Relaxed structures from a DFT study of S substituting for Mo at the coincidence interface of tetragonal MoSi2(110) with N-terminated wurtzite AlN(000-1)

They can include metastable forms and reference structures, such as a clean host or a free molecule. Learned potentials proposed many of the starting structures, and made any amorphous part.

A slab (Al36Mo26N36SSi54, net moment 6.1 μB), relaxed in r2SCAN with the first 30 atoms held:
153
Lattice="9.0347 0 0 4.4959 7.8367 0 0 0 37.78" pbc="T T F"
N 1.298 1.207 13.974
N 8.833 3.816 14.021
N 7.306 6.453 14.024
N 4.281 1.218 14.091
N 7.326 1.229 14.098
N 2.79 3.796 14.084
N 5.795 3.817 14.109
N 4.314 6.432 14.093
N 10.301 6.428 14.138
Al 2.757 0.34 14.695
Al 8.858 0.356 14.735
Al 10.304 2.911 14.682
Al 5.811 0.359 14.801
Al 4.296 2.95 14.805
Al 7.338 2.995 14.759
Al 8.756 5.531 14.757
Al 5.85 5.563 14.759
Al 11.84 5.551 14.793
Si 12.154 7.495 17.202
Mo 0.936 0.997 17.265
Si 7.702 2.291 17.278
Si 9.954 3.616 17.256
Mo 7.682 4.904 17.3
Si 5.426 6.222 17.276
Si 9.951 6.218 17.268
Si 7.698 7.517 17.259
Mo 5.437 1.001 17.413
Si 3.211 2.314 17.371
Si 5.39 3.575 17.36
Mo 3.178 4.898 17.41
N 5.815 0.337 6.5
N 10.325 2.952 6.506
N 5.798 5.563 6.502
N 4.301 2.95 6.748
N 7.311 2.95 6.75
N 11.822 5.565 6.749
N 2.804 0.339 6.754
N 8.824 0.337 6.755
N 8.813 5.565 6.752
Al 4.383 1.169 7.102
Al 7.246 1.169 7.107
Al 1.295 1.292 7.096
Al 2.726 3.784 7.1
Al 8.888 3.782 7.097
Al 5.806 3.906 7.101
Al 4.364 6.392 7.106
Al 7.233 6.392 7.099
Al 10.318 6.519 7.108
N 1.294 1.206 9.038
N 4.314 1.214 9.042
N 7.317 1.212 9.047
N 2.803 3.83 9.041
N 5.807 3.82 9.04
N 8.812 3.826 9.039
N 4.29 6.432 9.046
N 7.308 6.433 9.039
N 10.322 6.437 9.048
Al 2.809 0.339 9.621
Al 8.819 0.335 9.634
Al 4.303 2.952 9.643
Al 7.31 2.951 9.641
Al 10.327 2.956 9.615
Al 5.799 5.561 9.638
Al 8.817 5.567 9.637
Al 5.815 0.338 9.658
Al 11.822 5.565 9.658
N 2.812 0.34 11.526
N 8.813 0.332 11.546
N 10.33 2.957 11.522
N 8.819 5.568 11.546
N 5.814 0.336 11.581
N 4.303 2.951 11.559
N 7.306 2.951 11.557
N 5.797 5.557 11.554
N 11.819 5.565 11.582
Al 1.296 1.209 12.087
Al 8.822 3.824 12.129
Al 7.309 6.438 12.132
Al 4.303 1.213 12.171
Al 7.32 1.215 12.183
Al 2.796 3.818 12.166
Al 5.803 3.821 12.177
Al 4.298 6.434 12.18
Al 10.311 6.432 12.21
Si 4.323 0.341 19.537
Si 8.852 0.348 19.478
Si 2.034 1.633 19.532
Si 6.562 1.638 19.538
Mo 8.826 2.95 19.547
Si 6.575 4.263 19.534
Si 11.087 4.262 19.535
Si 4.291 5.558 19.536
Si 8.802 5.553 19.5
Mo 6.556 6.869 19.546
Mo 4.304 2.948 19.616
Mo 11.077 6.871 19.57
Mo 0.923 0.99 21.814
Mo 5.442 0.991 21.834
Si 3.185 2.3 21.812
Si 7.712 2.302 21.795
Si 5.43 3.6 21.817
Si 9.94 3.598 21.798
Mo 3.176 4.91 21.832
Mo 7.694 4.911 21.82
Si 5.441 6.225 21.798
Si 9.959 6.222 21.792
Si 7.672 7.513 21.801
Si 12.19 7.515 21.791
Si 4.323 0.34 24.074
Si 8.843 0.342 24.057
Si 2.041 1.637 24.064
Si 6.556 1.635 24.058
Mo 8.828 2.945 24.082
Mo 4.304 2.953 24.088
Si 6.582 4.266 24.074
Si 11.091 4.263 24.06
Si 4.294 5.559 24.068
Si 8.81 5.557 24.062
Mo 6.556 6.874 24.085
Mo 11.074 6.864 24.082
Mo 0.932 0.981 26.347
Mo 5.437 0.98 26.339
Si 3.184 2.295 26.338
Si 7.695 2.291 26.316
Si 5.419 3.58 26.317
Si 9.936 3.616 26.337
Mo 3.174 4.924 26.349
Mo 7.686 4.92 26.333
Si 5.465 6.237 26.348
Si 12.193 7.523 26.317
Si 9.951 6.215 26.351
Si 7.672 7.508 26.379
Mo 4.312 2.942 28.541
Mo 8.82 2.944 28.489
Si 6.598 4.211 28.496
Si 4.41 5.44 28.47
Si 4.408 0.236 28.576
Si 8.838 0.361 28.569
Si 1.985 1.743 28.563
Si 6.508 1.709 28.597
Si 11.112 4.218 28.618
Mo 11.105 6.881 28.556
Si 8.887 5.534 28.73
Mo 6.62 6.812 28.718
Si 3.283 1.112 30.459
Mo 4.092 6.568 30.549
Si 7.327 0.895 30.626
Si 10.819 5.477 30.67
Mo 0.744 1.265 30.753
Si 7.008 4.959 30.794
Si 9.132 3.784 30.935
S 4.926 4.131 31.038
Si 6.446 7.101 31.421

A slab (Al36Mo26N36SSi54, net moment 7 μB), relaxed in r2SCAN with the first 30 atoms held:
153
Lattice="9.0347 0 0 4.4959 7.8367 0 0 0 37.78" pbc="T T F"
N 1.298 1.207 13.974
N 8.833 3.816 14.021
N 7.306 6.453 14.024
N 4.281 1.218 14.091
N 7.326 1.229 14.098
N 2.79 3.796 14.084
N 5.795 3.817 14.109
N 4.314 6.432 14.093
N 10.301 6.428 14.138
Al 2.757 0.34 14.695
Al 8.858 0.356 14.735
Al 10.304 2.911 14.682
Al 5.811 0.359 14.801
Al 4.296 2.95 14.805
Al 7.338 2.995 14.759
Al 8.756 5.531 14.757
Al 5.85 5.563 14.759
Al 11.84 5.551 14.793
Si 12.154 7.495 17.202
Mo 0.936 0.997 17.265
Si 7.702 2.291 17.278
Si 9.954 3.616 17.256
Mo 7.682 4.904 17.3
Si 5.426 6.222 17.276
Si 9.951 6.218 17.268
Si 7.698 7.517 17.259
Mo 5.437 1.001 17.413
Si 3.211 2.314 17.371
Si 5.39 3.575 17.36
Mo 3.178 4.898 17.41
N 5.815 0.338 6.499
N 10.325 2.952 6.505
N 5.798 5.564 6.502
N 4.301 2.95 6.749
N 7.312 2.95 6.75
N 11.822 5.565 6.749
N 2.804 0.339 6.754
N 8.824 0.337 6.755
N 8.813 5.565 6.752
Al 4.383 1.169 7.102
Al 7.246 1.169 7.107
Al 1.295 1.293 7.095
Al 2.726 3.784 7.099
Al 8.888 3.782 7.097
Al 5.806 3.906 7.101
Al 4.364 6.392 7.106
Al 7.234 6.393 7.099
Al 10.319 6.52 7.108
N 1.294 1.206 9.038
N 4.314 1.214 9.042
N 7.317 1.212 9.047
N 2.803 3.83 9.041
N 5.807 3.82 9.04
N 8.812 3.826 9.038
N 4.29 6.433 9.046
N 7.308 6.433 9.039
N 10.322 6.437 9.047
Al 2.809 0.339 9.621
Al 8.82 0.335 9.634
Al 4.304 2.952 9.643
Al 7.31 2.951 9.641
Al 10.328 2.956 9.615
Al 5.799 5.561 9.637
Al 8.817 5.567 9.637
Al 5.815 0.338 9.658
Al 11.822 5.565 9.658
N 2.812 0.34 11.526
N 8.813 0.332 11.546
N 10.33 2.958 11.522
N 8.82 5.568 11.546
N 5.814 0.336 11.581
N 4.303 2.951 11.559
N 7.306 2.951 11.557
N 5.797 5.558 11.553
N 11.819 5.566 11.582
Al 1.296 1.209 12.087
Al 8.822 3.825 12.13
Al 7.309 6.438 12.133
Al 4.304 1.213 12.171
Al 7.32 1.215 12.183
Al 2.796 3.818 12.166
Al 5.803 3.821 12.177
Al 4.298 6.434 12.18
Al 10.311 6.432 12.21
Si 4.323 0.34 19.539
Si 8.851 0.348 19.483
Si 2.035 1.634 19.535
Si 6.563 1.639 19.539
Mo 8.827 2.95 19.54
Si 6.575 4.263 19.537
Si 11.087 4.261 19.538
Si 4.293 5.558 19.537
Si 8.803 5.553 19.503
Mo 6.556 6.869 19.54
Mo 4.304 2.948 19.613
Mo 11.078 6.871 19.565
Mo 0.924 0.99 21.806
Mo 5.444 0.991 21.823
Si 3.185 2.3 21.815
Si 7.712 2.302 21.799
Si 5.43 3.6 21.819
Si 9.941 3.598 21.806
Mo 3.174 4.91 21.822
Mo 7.694 4.911 21.81
Si 5.44 6.224 21.8
Si 9.959 6.222 21.795
Si 7.672 7.513 21.804
Si 12.191 7.516 21.796
Si 4.327 0.342 24.065
Si 8.843 0.343 24.068
Si 2.04 1.635 24.077
Si 6.562 1.636 24.073
Mo 8.829 2.945 24.069
Mo 4.307 2.953 24.071
Si 6.58 4.266 24.074
Si 11.092 4.264 24.073
Si 4.292 5.56 24.071
Si 8.809 5.558 24.065
Mo 6.556 6.874 24.07
Mo 11.075 6.865 24.071
Mo 0.916 0.989 26.348
Mo 5.439 0.994 26.308
Si 3.199 2.303 26.343
Si 5.429 3.601 26.314
Si 9.932 3.6 26.324
Mo 3.175 4.912 26.328
Mo 7.687 4.905 26.315
Si 5.436 6.224 26.349
Si 7.687 7.51 26.341
Si 12.193 7.515 26.334
Si 7.699 2.297 26.351
Si 9.944 6.22 26.368
Mo 4.297 2.948 28.541
Mo 11.061 6.854 28.527
Si 2.039 1.634 28.555
Si 6.547 1.626 28.588
Mo 8.795 2.938 28.599
Si 6.563 4.255 28.554
Si 11.07 4.272 28.572
Mo 6.579 6.867 28.578
Si 8.808 0.328 28.714
Si 4.378 0.384 28.657
Si 8.778 5.523 28.72
Si 4.314 5.559 28.655
Si 3.005 2.533 30.636
Mo 3.116 5.028 30.748
Si 9.919 6.438 30.718
Mo 0.985 1.041 30.819
Si 9.857 3.98 30.795
Si 5.289 6.394 30.808
Si 7.624 7.428 30.795
Si 7.931 2.858 31.114
S 8.12 1.048 32.222
